Relaxed structures from a DFT study of a Si vacancy near the interface of SiO2 on the polar faces of 4H-SiC

They can include metastable forms and reference structures, such as a clean host or a free molecule. Learned potentials proposed many of the starting structures, and made any amorphous part.

A periodic cell (C91H8O63Si119, charge -2), relaxed in r2SCAN:
281
Lattice="11.0972 0 0 -0.4268 11.089 0 -0.8096 0.6209 25.9901" pbc="T T T"
C 4.114 4.673 0.527
C 3.159 7.638 0.644
C 7.955 1.072 0.743
C 4.957 1.67 0.675
C 1.019 5.241 0.676
C 10.821 0.073 0.802
C 1.916 2.355 0.778
C 10.053 3.025 0.82
C 7.144 3.992 0.826
C 6.271 6.979 0.83
C 0.109 8.223 0.82
C 8.165 8.921 0.835
C 5.271 9.858 0.784
C 2.294 10.543 0.768
Si 10.614 6.374 1.139
Si 3.648 2.921 1.248
Si 2.75 5.867 1.169
Si 5.823 5.209 1.333
Si 1.83 8.778 1.342
Si 7 10.327 1.297
Si 1.443 0.641 1.392
Si 6.644 2.248 1.363
Si 0.634 3.558 1.38
Si 4.899 8.128 1.369
Si 9.926 9.428 1.406
Si 4.014 11.064 1.373
Si 9.626 1.361 1.508
Si 8.907 4.45 1.458
C 7.321 7.849 1.656
C 2.738 5.848 3.123
C 7.839 7.343 3.098
C 3.615 2.912 3.177
C 5.72 5.133 3.217
C -0.264 6.55 3.19
C 4.82 8.089 3.238
C 1.871 8.809 3.232
C 7.012 10.364 3.207
C 1.452 0.67 3.274
C 9.589 1.39 3.347
C 6.583 2.176 3.25
C 0.614 3.613 3.268
C 8.729 4.337 3.325
C 9.973 9.521 3.277
C 4.011 11.05 3.253
Si 6.578 8.579 3.678
Si 5.306 3.41 3.842
Si 2.327 4.138 3.813
Si 7.447 5.63 3.803
Si 4.425 6.363 3.817
Si 1.432 7.062 3.783
Si 9.549 7.77 3.798
Si 6.152 0.451 3.86
Si 3.166 1.191 3.855
Si 0.194 1.904 3.915
Si 8.288 2.64 3.899
Si 10.433 4.866 3.877
Si 3.57 9.312 3.861
Si 0.589 10.021 3.871
Si 8.702 10.756 3.898
C 2.329 4.136 5.737
C 7.429 5.625 5.724
C 4.433 6.357 5.731
C 1.463 7.079 5.722
C 9.551 7.805 5.729
C 6.563 8.585 5.707
C 6.145 0.434 5.762
C 3.164 1.187 5.767
C 0.183 1.905 5.801
C 8.279 2.635 5.79
C 5.3 3.396 5.753
C 10.435 4.856 5.774
C 3.579 9.319 5.764
C 0.599 10.037 5.776
C 8.703 10.763 5.786
Si 8.712 4.379 6.347
Si 5.719 5.133 6.34
Si -0.243 6.589 6.34
Si 7.832 7.357 6.327
Si 4.878 8.088 6.343
Si 1.461 0.675 6.394
Si 9.559 1.4 6.383
Si 6.569 2.148 6.376
Si 3.598 2.907 6.378
Si 0.624 3.639 6.371
Si 2.739 5.861 6.36
Si 1.883 8.8 6.369
Si 9.983 9.527 6.369
Si 6.988 10.274 6.372
Si 4.016 11.036 6.382
C 8.714 4.371 8.246
C 5.714 5.126 8.241
C -0.232 6.596 8.239
C 7.846 7.347 8.23
C 1.463 0.679 8.297
C 9.563 1.4 8.266
C 6.564 2.139 8.27
C 3.598 2.897 8.29
C 0.629 3.638 8.263
C 2.741 5.855 8.277
C 4.869 8.077 8.264
C 1.888 8.805 8.278
C 9.994 9.54 8.276
C 6.997 10.292 8.288
C 4.017 11.032 8.293
Si 10.022 3.119 8.843
Si 6.978 3.872 8.831
Si 9.144 6.129 8.814
Si 7.858 0.926 8.909
Si 4.867 1.663 8.935
Si 1.894 2.411 8.919
Si 4.019 4.623 8.905
Si 1.035 5.36 8.898
Si 6.15 6.847 8.875
Si 3.174 7.578 8.905
Si 0.18 8.31 8.891
Si 8.279 9.056 8.891
Si 5.294 9.794 8.913
Si 2.315 10.53 8.909
Si -0.68 11.271 8.9
C 10.037 3.105 10.716
C 6.972 3.86 10.693
C 9.148 6.13 10.676
C 7.865 0.932 10.832
C 1.894 2.418 10.837
C 4.025 4.621 10.826
C 1.038 5.353 10.822
C 6.153 6.841 10.787
C 3.179 7.578 10.825
C 0.18 8.305 10.795
C 8.283 9.055 10.801
C 5.297 9.794 10.831
C 2.314 10.533 10.81
C -0.68 11.282 10.804
C 4.866 1.66 10.875
Si 8.719 4.366 11.102
Si 1.459 0.683 11.411
Si 9.575 1.434 11.45
Si 6.593 2.174 11.449
Si 5.758 5.104 11.387
Si -0.271 6.571 11.394
Si 7.869 7.31 11.384
Si 1.884 8.808 11.419
Si 10 9.551 11.397
Si 7.008 10.288 11.44
Si 3.588 2.912 11.497
Si 0.591 3.632 11.454
Si 2.751 5.854 11.452
Si 4.888 8.07 11.46
Si 4.01 11.007 11.479
C 8.728 4.348 12.831
C 1.466 0.685 13.276
C 5.804 5.088 13.277
C -0.296 6.542 13.305
C 7.89 7.279 13.291
C 1.868 8.804 13.304
C 10.006 9.566 13.276
C 7.012 10.286 13.337
C 9.574 1.46 13.444
C 6.609 2.185 13.391
C 0.554 3.634 13.422
C 2.772 5.867 13.368
C 4.908 8.062 13.414
C 4.011 10.988 13.413
C 3.572 2.929 13.471
Si 7.625 5.447 13.803
Si 8.345 2.888 13.888
Si 10.184 4.802 13.858
Si 4.544 6.306 13.928
Si 1.409 7.08 13.903
Si 9.585 7.822 13.852
Si 0.608 10.052 13.894
Si 8.719 10.783 13.941
Si 6.163 0.435 13.97
Si 3.154 1.156 13.968
Si 0.216 1.881 14.003
Si 5.338 3.42 13.967
Si 2.238 4.203 14.048
Si 6.652 8.533 13.969
Si 3.548 9.223 14.039
C 8.707 4.416 15.158
H 1.251 7.151 15.351
O 9.53 7.948 15.488
O 0.666 10.218 15.546
O 6.075 0.44 15.592
O 2.953 1.037 15.604
O 5.505 3.629 15.604
O 4.785 6.17 15.563
O 6.979 8.566 15.608
O 8.725 10.521 15.578
O 0.423 1.664 15.671
O 1.994 4.484 15.673
O 3.327 8.948 15.665
Si 8.478 9.007 16.141
Si 1.529 0.55 16.233
H 8.687 4.455 16.245
Si 5.187 4.921 16.527
H 10.389 1.737 17.115
Si 2.4 5.134 17.108
O 2.44 6.752 17.109
Si 3.086 8.246 17.122
Si 6.232 0.732 17.156
O 7.452 1.768 17.361
O 3.884 4.578 17.422
O 6.281 5.284 17.657
O 8.753 8.944 17.709
O 4.887 1.425 17.751
O 4.551 8.165 17.793
O 1.234 11.503 17.834
O 6.094 10.385 17.865
O 10.016 1.506 17.978
O 2.107 9.109 18.083
O 1.507 4.574 18.335
Si 8.613 2.132 18.429
O 8.732 3.757 18.538
Si 5.586 9.054 18.647
O 8.958 6.47 18.721
Si 8.402 7.98 18.956
Si 1.493 10.332 18.956
Si 4.562 2.196 19.145
O 6.787 8.055 19.063
O 2.998 2.577 19.251
Si 5.893 5.027 19.253
O 5.495 3.47 19.391
Si 8.717 5.061 19.507
O 0.073 10.026 19.65
Si 1.901 3.686 19.654
H 4.843 5.92 19.731
O 8.18 1.436 19.825
O 4.853 9.552 19.98
O 7.234 5.212 20.141
O 0.542 2.987 20.191
O 2.522 10.674 20.182
O 4.982 1.16 20.301
O 9.068 8.591 20.279
O 9.818 4.85 20.657
Si 4.077 10.763 20.699
Si -0.973 9.68 20.84
O 2.496 4.609 20.866
Si 8.693 1.149 21.336
Si -0.48 3.595 21.315
O 9.284 10.968 21.345
O 9.562 2.463 21.748
O 1.172 6.687 21.708
O -0.159 8.994 22.052
Si 1.737 5.234 22.174
O 4.555 10.653 22.234
O 7.376 0.903 22.259
O 0.479 4.212 22.48
Si 0.302 7.606 22.735
O 10.104 6.713 23.13
Si 5.655 11.469 23.139
O 2.635 5.485 23.483
O 5.234 1.509 23.886
O 1.254 7.882 24.009
O 4.185 3.698 24.247
O 8.862 4.541 24.173
O 2.371 10.116 24.331
O 6.18 10.541 24.326
O -0.015 11.277 24.345
O 2.648 1.583 24.394
O 9.737 2.041 24.352
O 5.125 6.017 24.393
O 6.791 8.148 24.351
O 4.021 8.218 24.373
O 8.69 10.366 24.449
Si 9.761 5.905 24.498
Si 3.74 5.176 24.651
Si 4.104 2.204 24.795
Si 2.493 8.57 24.808
Si 5.405 7.525 24.95
Si 1.492 11.323 24.924
Si 9.617 11.637 24.945
Si 7.333 9.583 24.963
Si 8.805 3.172 25.093
O 0.099 5.504 25.223
O 7.423 2.216 25.331
O 9.081 6.936 25.515
H 1.013 3.001 25.675
H 6.357 4.611 25.723
H -0.71 8.92 25.716
H 4.417 10.499 25.684

A periodic cell (C91H8O63Si119, charge -4), relaxed in r2SCAN:
281
Lattice="11.0972 0 0 -0.4268 11.089 0 -0.8096 0.6209 25.9901" pbc="T T T"
C 4.076 4.608 0.508
C 4.931 1.636 0.65
C 3.156 7.651 0.624
C 6.03 6.846 0.651
C 8.289 9.161 0.669
C 10.867 0.086 0.774
C 7.936 1.061 0.767
C 1.887 2.379 0.773
C 10.024 3.001 0.795
C 7.031 3.902 0.787
C 1.024 5.311 0.751
C 9.308 5.941 0.787
C 0.167 8.284 0.816
C 5.3 9.827 0.791
C 2.315 10.564 0.762
Si 2.792 5.861 1.143
Si 3.626 2.906 1.219
Si 6.6 2.201 1.346
Si 5.79 5.212 1.274
Si 4.933 8.061 1.308
Si 1.873 8.811 1.324
Si 7.063 10.286 1.251
Si 1.448 0.658 1.368
Si 0.599 3.587 1.371
Si 8.744 4.351 1.369
Si -0.252 6.573 1.432
Si 9.901 9.449 1.361
Si 4.04 11.036 1.351
Si 9.634 1.329 1.484
C 2.765 5.847 3.126
C 6.591 2.157 3.245
C 3.623 2.9 3.165
C 5.737 5.119 3.201
C 4.88 8.078 3.22
C 1.903 8.807 3.231
C 7.03 10.316 3.205
C 4.034 11.039 3.244
C 1.47 0.667 3.264
C 9.602 1.378 3.337
C 0.621 3.61 3.267
C 8.742 4.353 3.264
C -0.219 6.57 3.301
C 9.997 9.518 3.27
C 7.882 7.324 3.488
Si 6.181 0.425 3.843
Si 3.185 1.181 3.837
Si 5.318 3.407 3.822
Si 2.344 4.133 3.798
Si 7.456 5.632 3.823
Si 4.47 6.35 3.8
Si 1.494 7.068 3.826
Si 6.623 8.546 3.8
Si 3.614 9.298 3.84
Si 0.206 1.895 3.901
Si 8.305 2.64 3.867
Si 10.437 4.852 3.868
Si 9.551 7.794 3.872
Si 0.604 10.019 3.857
Si 8.72 10.734 3.885
C 5.308 3.382 5.749
C 2.344 4.128 5.736
C 4.463 6.347 5.738
C 1.503 7.073 5.75
C 6.165 0.426 5.76
C 3.183 1.177 5.763
C 0.201 1.898 5.798
C 8.3 2.624 5.773
C 10.441 4.851 5.778
C 7.438 5.555 5.773
C 9.628 7.817 5.803
C 6.563 8.594 5.761
C 3.602 9.309 5.761
C 0.625 10.036 5.778
C 8.723 10.75 5.793
Si 7.868 7.327 6.258
Si 1.482 0.669 6.384
Si 9.576 1.389 6.37
Si 6.585 2.143 6.359
Si 3.614 2.897 6.367
Si 0.636 3.634 6.363
Si 8.721 4.357 6.364
Si 5.74 5.109 6.352
Si 2.773 5.85 6.362
Si -0.21 6.585 6.363
Si 4.889 8.079 6.359
Si 1.907 8.8 6.368
Si 10.017 9.526 6.391
Si 7.005 10.276 6.385
Si 4.037 11.027 6.37
C 7.864 7.335 8.22
C 1.48 0.673 8.299
C 9.579 1.397 8.267
C 6.584 2.133 8.268
C 3.614 2.89 8.292
C 0.646 3.629 8.266
C 8.737 4.357 8.268
C 5.724 5.114 8.26
C 2.759 5.843 8.287
C -0.207 6.579 8.263
C 4.881 8.066 8.28
C 1.907 8.799 8.286
C 10.014 9.544 8.298
C 7.015 10.289 8.302
C 4.034 11.024 8.292
Si 10.04 3.112 8.849
Si 6.996 3.866 8.833
Si 9.157 6.122 8.814
Si 7.877 0.922 8.909
Si 4.885 1.655 8.926
Si 1.912 2.403 8.915
Si 4.035 4.615 8.911
Si 1.053 5.348 8.905
Si 6.173 6.838 8.871
Si 3.189 7.567 8.909
Si 0.196 8.303 8.892
Si 8.294 9.042 8.885
Si 5.311 9.786 8.91
Si 2.331 10.525 8.906
Si -0.665 11.269 8.903
C 10.053 3.1 10.727
C 6.986 3.854 10.701
C 9.161 6.123 10.684
C 7.879 0.93 10.839
C 1.91 2.412 10.839
C 4.036 4.614 10.837
C 1.053 5.345 10.834
C 6.167 6.834 10.794
C 3.19 7.57 10.835
C 0.194 8.299 10.801
C 8.295 9.05 10.803
C 5.309 9.789 10.835
C 2.327 10.528 10.813
C -0.666 11.279 10.811
C 4.881 1.653 10.876
Si 8.733 4.361 11.11
Si 1.472 0.679 11.41
Si 5.771 5.096 11.39
Si -0.261 6.565 11.396
Si 7.884 7.304 11.386
Si 1.895 8.802 11.418
Si 10.011 9.545 11.394
Si 7.022 10.284 11.436
Si 9.59 1.431 11.453
Si 6.605 2.172 11.451
Si 3.603 2.905 11.496
Si 0.604 3.624 11.457
Si 2.763 5.846 11.455
Si 4.901 8.063 11.458
Si 4.022 11.002 11.475
C 8.735 4.344 12.843
C 1.476 0.679 13.28
C 5.811 5.083 13.284
C -0.288 6.538 13.31
C 7.899 7.276 13.297
C 1.875 8.8 13.306
C 10.014 9.563 13.278
C 7.019 10.283 13.34
C 9.584 1.456 13.446
C 6.616 2.18 13.398
C 0.564 3.628 13.425
C 2.78 5.862 13.376
C 4.916 8.058 13.419
C 4.018 10.984 13.412
C 3.58 2.922 13.478
Si 7.631 5.446 13.818
Si 8.354 2.88 13.9
Si 10.195 4.798 13.867
Si 4.551 6.301 13.929
Si 1.415 7.076 13.903
Si 9.593 7.819 13.85
Si 0.614 10.047 13.892
Si 8.728 10.782 13.937
Si 6.169 0.432 13.968
Si 3.161 1.149 13.969
Si 0.224 1.877 13.997
Si 5.345 3.416 13.965
Si 2.245 4.196 14.049
Si 6.659 8.528 13.968
Si 3.554 9.22 14.033
C 8.718 4.411 15.17
H 1.255 7.15 15.352
O 9.535 7.95 15.491
O 0.665 10.211 15.547
O 6.057 0.432 15.591
O 2.956 1.024 15.608
O 5.5 3.625 15.61
O 4.777 6.168 15.57
O 6.981 8.569 15.612
O 8.73 10.522 15.578
O 0.429 1.663 15.669
O 2 4.476 15.678
O 3.321 8.95 15.662
Si 8.481 9.009 16.137
Si 1.528 0.545 16.23
H 8.698 4.451 16.257
Si 5.181 4.918 16.528
Si 6.211 0.754 17.149
H 10.38 1.759 17.067
Si 2.396 5.133 17.11
O 2.436 6.751 17.111
Si 3.073 8.248 17.115
O 7.437 1.787 17.33
O 3.88 4.579 17.43
O 4.87 1.469 17.732
O 6.271 5.283 17.663
O 8.744 8.955 17.707
O 4.539 8.173 17.782
O 1.218 11.498 17.833
O 10.007 1.539 17.933
O 6.062 10.412 17.875
O 2.089 9.105 18.076
O 1.494 4.587 18.336
Si 8.601 2.149 18.397
O 8.714 3.774 18.526
Si 5.561 9.07 18.643
O 8.932 6.481 18.706
Si 8.379 7.991 18.949
O 6.765 8.07 19.045
Si 1.465 10.322 18.955
Si 4.538 2.212 19.141
O 2.978 2.606 19.266
Si 5.877 5.034 19.259
O 5.478 3.479 19.407
Si 8.7 5.074 19.5
O 0.046 10.004 19.642
Si 1.873 3.711 19.671
H 4.829 5.932 19.731
O 8.168 1.435 19.775
O 4.811 9.547 19.969
O 7.22 5.224 20.14
O 0.513 3.001 20.186
O 2.488 10.674 20.176
O 4.955 1.149 20.265
O 9.03 8.595 20.275
O 9.807 4.87 20.642
Si 4.044 10.762 20.696
Si 10.088 9.682 20.842
O 2.439 4.649 20.88
Si 8.655 1.158 21.301
Si -0.515 3.603 21.314
O 9.26 10.992 21.293
O 9.51 2.481 21.704
O 1.053 6.68 21.746
O -0.22 8.993 22.055
O 7.317 0.935 22.175
Si 1.67 5.248 22.208
O 4.518 10.668 22.219
O 0.432 4.197 22.489
Si 0.203 7.612 22.788
Si 5.622 11.511 23.108
O 9.982 6.756 23.193
O 2.546 5.496 23.517
O 5.192 1.575 23.799
O 1.165 7.918 24.031
O 8.875 4.439 24.113
O 4.103 3.699 24.208
O 3.928 8.185 24.204
O 6.643 8.266 24.241
O 9.707 1.977 24.299
O 5.084 5.999 24.264
O 2.362 10.122 24.316
O 8.72 10.322 24.269
O 6.181 10.65 24.295
O -0.01 11.255 24.327
O 2.62 1.581 24.364
Si 9.574 5.886 24.516
Si 3.717 5.185 24.642
Si 4.07 2.212 24.767
Si 2.47 8.568 24.778
Si 5.32 7.521 24.876
Si 7.319 9.637 24.915
Si 1.484 11.32 24.918
Si 9.596 11.571 24.905
Si 8.797 3.098 25.075
O 7.414 2.161 25.335
O -0.092 5.703 25.3
O 8.508 6.781 25.33
H 0.991 3.012 25.668
H 6.26 4.516 25.682
H -0.678 8.845 25.712
H 4.471 10.45 25.688

A periodic cell (C91H8O63Si119), relaxed in r2SCAN:
281
Lattice="11.0972 0 0 -0.4268 11.089 0 -0.8096 0.6209 25.9901" pbc="T T T"
C 4.1 4.644 0.525
C 8.012 1.039 0.684
C 4.944 1.614 0.683
C 3.22 7.602 0.672
C 10.888 0.132 0.813
C 1.916 2.386 0.782
C 10.033 3.078 0.804
C 7.057 3.848 0.81
C 0.934 5.32 0.766
C 0.148 8.282 0.817
C 5.351 9.777 0.758
C 2.339 10.536 0.769
C 6.424 6.841 0.875
C 9.026 6.146 0.972
Si 7.196 10.232 0.959
Si 2.761 5.847 1.196
Si 3.656 2.886 1.264
Si 1.494 0.651 1.406
Si 6.628 2.118 1.352
Si 0.625 3.576 1.406
Si 5.786 5.085 1.352
Si 4.97 8.06 1.378
Si 1.901 8.798 1.36
Si 9.94 9.512 1.435
Si 4.071 10.998 1.368
Si 9.655 1.364 1.501
Si 8.734 4.271 1.468
Si -0.267 6.599 1.483
C 7.835 6.918 1.55
C 2.771 5.808 3.143
C 7.9 7.209 3.059
C 7.09 10.238 3.106
C 6.625 2.096 3.238
C 3.642 2.865 3.183
C 5.747 5.054 3.23
C 4.901 8.033 3.236
C 1.923 8.771 3.244
C 4.063 10.992 3.242
C 1.499 0.635 3.28
C 9.623 1.352 3.335
C 0.642 3.578 3.28
C 8.755 4.296 3.313
C -0.199 6.535 3.315
C 10.032 9.482 3.3
Si 6.223 0.35 3.818
Si 2.363 4.091 3.841
Si 4.468 6.301 3.838
Si 6.635 8.527 3.766
Si 3.215 1.139 3.867
Si 0.232 1.859 3.93
Si 8.319 2.572 3.915
Si 5.333 3.326 3.861
Si 10.47 4.804 3.917
Si 7.452 5.524 3.872
Si 1.52 7.04 3.866
Si 9.595 7.757 3.864
Si 3.63 9.271 3.869
Si 0.643 9.991 3.896
Si 8.737 10.704 3.885
C 6.197 0.372 5.733
C 2.362 4.094 5.749
C 4.47 6.308 5.736
C 6.629 8.518 5.694
C 3.208 1.14 5.767
C 0.219 1.866 5.804
C 8.314 2.594 5.787
C 5.334 3.34 5.756
C 10.462 4.816 5.786
C 7.461 5.567 5.752
C 1.51 7.043 5.758
C 9.586 7.767 5.753
C 3.628 9.27 5.762
C 0.644 9.999 5.788
C 8.742 10.726 5.773
Si 1.502 0.638 6.412
Si 9.597 1.359 6.394
Si 6.604 2.092 6.381
Si 3.632 2.859 6.397
Si 0.659 3.596 6.394
Si 8.746 4.326 6.383
Si 5.744 5.076 6.368
Si 2.778 5.814 6.394
Si -0.204 6.55 6.374
Si 7.881 7.296 6.366
Si 4.913 8.035 6.358
Si 1.928 8.769 6.399
Si 10.024 9.5 6.39
Si 7.039 10.237 6.379
Si 4.064 10.993 6.386
C 5.74 5.088 8.25
C -0.203 6.562 8.25
C 7.874 7.309 8.24
C 1.494 0.649 8.299
C 9.591 1.366 8.264
C 6.593 2.099 8.264
C 3.627 2.863 8.294
C 0.657 3.606 8.269
C 8.742 4.335 8.257
C 2.773 5.82 8.288
C 4.906 8.042 8.259
C 1.923 8.775 8.286
C 10.023 9.509 8.278
C 7.028 10.251 8.278
C 4.052 10.998 8.286
Si 7.004 3.833 8.844
Si 9.173 6.094 8.835
Si 7.886 0.891 8.916
Si 4.895 1.629 8.946
Si 1.923 2.381 8.934
Si 10.05 3.084 8.858
Si 4.046 4.587 8.927
Si 1.063 5.329 8.917
Si 6.177 6.811 8.894
Si 3.205 7.547 8.919
Si 0.21 8.281 8.906
Si 8.309 9.023 8.905
Si 5.324 9.762 8.921
Si 2.348 10.502 8.919
Si -0.651 11.242 8.911
C 10.056 3.083 10.718
C 6.99 3.835 10.695
C 9.168 6.108 10.684
C 7.883 0.908 10.827
C 1.915 2.398 10.837
C 4.045 4.597 10.833
C 1.057 5.335 10.826
C 6.173 6.819 10.792
C 3.202 7.557 10.826
C 0.201 8.283 10.797
C 8.302 9.031 10.8
C 5.317 9.772 10.828
C 2.337 10.512 10.807
C -0.661 11.259 10.801
C 4.887 1.638 10.876
Si 8.737 4.343 11.113
Si 1.479 0.662 11.41
Si 5.777 5.083 11.399
Si -0.253 6.553 11.41
Si 7.887 7.289 11.402
Si 1.904 8.789 11.425
Si 10.018 9.529 11.403
Si 7.026 10.267 11.446
Si 9.591 1.412 11.453
Si 6.612 2.152 11.459
Si 3.607 2.89 11.511
Si 0.61 3.614 11.459
Si 2.77 5.834 11.462
Si 4.907 8.052 11.473
Si 4.029 10.987 11.488
C 8.74 4.336 12.837
C 1.477 0.672 13.264
C 5.816 5.082 13.279
C -0.287 6.532 13.315
C 7.9 7.268 13.303
C 1.878 8.794 13.3
C 10.013 9.551 13.272
C 7.022 10.276 13.333
C 9.583 1.448 13.424
C 6.621 2.176 13.393
C 0.567 3.626 13.406
C 2.783 5.857 13.367
C 4.916 8.058 13.418
C 4.021 10.979 13.412
C 3.584 2.918 13.479
Si 7.637 5.434 13.813
Si 8.357 2.875 13.891
Si 10.197 4.79 13.863
Si 4.552 6.303 13.93
Si 1.421 7.072 13.906
Si 9.593 7.814 13.873
Si 0.612 10.041 13.886
Si 8.729 10.776 13.935
Si 6.174 0.427 13.97
Si 3.16 1.142 13.972
Si 0.223 1.876 13.971
Si 5.35 3.417 13.976
Si 6.659 8.528 13.98
Si 3.551 9.22 14.049
Si 2.244 4.196 14.052
C 8.724 4.402 15.162
H 1.258 7.152 15.351
O 9.526 7.958 15.507
O 0.638 10.217 15.531
O 6.086 0.434 15.586
O 2.933 1.012 15.601
O 0.416 1.683 15.627
O 5.523 3.661 15.604
O 4.78 6.19 15.562
O 6.977 8.581 15.616
O 8.732 10.532 15.569
O 1.971 4.5 15.666
O 3.3 8.973 15.669
Si 1.489 0.557 16.206
H 8.704 4.448 16.248
Si 8.475 9.028 16.152
Si 5.174 4.944 16.53
H 10.395 1.891 16.989
Si 6.177 0.847 17.132
Si 2.377 5.167 17.097
O 2.43 6.781 17.098
Si 3.006 8.299 17.134
O 7.434 1.847 17.31
O 3.857 4.591 17.404
O 4.844 1.679 17.567
O 6.248 5.342 17.666
O 8.717 9.017 17.726
O 1.545 0.451 17.807
O 10.031 1.691 17.862
O 4.443 8.284 17.86
O 5.933 10.531 17.94
O 1.943 9.125 18.049
Si 8.614 2.248 18.343
O 1.466 4.649 18.329
O 8.687 3.869 18.532
O 8.894 6.57 18.749
Si 5.489 9.166 18.705
Si 1.342 10.363 18.917
Si 4.503 2.332 19.015
Si 8.326 8.075 18.979
O 6.712 8.172 19.062
O 2.941 2.674 19.261
Si 5.846 5.121 19.264
O 5.423 3.575 19.425
Si 8.663 5.155 19.519
O 8.244 1.502 19.724
Si 1.84 3.779 19.659
H 4.802 6.035 19.716
O -0.049 10.101 19.696
O 4.977 1.166 20.003
O 4.778 9.601 20.088
O 2.4 10.755 20.085
O 0.487 3.078 20.209
O 7.182 5.298 20.164
O 8.958 8.673 20.327
Si 3.937 10.89 20.566
O 9.764 4.946 20.682
O 2.392 4.734 20.883
Si 10 9.768 20.892
Si 8.613 1.282 21.27
Si -0.541 3.68 21.325
O 9.136 11.047 21.416
O 9.5 2.554 21.759
O 0.974 6.735 21.845
O 7.186 1.267 22.066
O -0.287 9.077 22.125
O 4.2 11.091 22.134
Si 1.642 5.3 22.216
O 0.405 4.263 22.531
Si 0.146 7.703 22.849
Si 5.944 0.584 22.889
O 9.88 6.942 23.36
O 2.603 5.535 23.511
O 6.189 10.405 23.549
O 5.312 1.474 24.072
O 8.835 4.509 24.11
O 1.178 7.939 24.091
O 4.151 3.685 24.244
O 2.642 1.565 24.385
O 9.861 2.086 24.371
O 5.169 5.998 24.404
O 2.432 10.095 24.361
O -0.005 11.197 24.377
O 4.041 8.163 24.46
O 8.607 10.478 24.528
Si 3.746 5.182 24.622
Si 9.489 5.948 24.572
O 6.777 8.337 24.551
Si 4.087 2.191 24.808
Si 2.5 8.545 24.822
Si 7.061 9.956 24.815
Si 1.515 11.292 24.914
Si 5.466 7.504 24.975
Si 9.649 11.663 24.957
Si 8.848 3.166 25.051
O 7.505 2.187 25.299
O -0.164 5.747 25.332
O 8.338 6.647 25.524
H 1.025 3.006 25.676
H 6.299 4.47 25.708
H -0.689 8.858 25.713
H 4.399 10.363 25.661
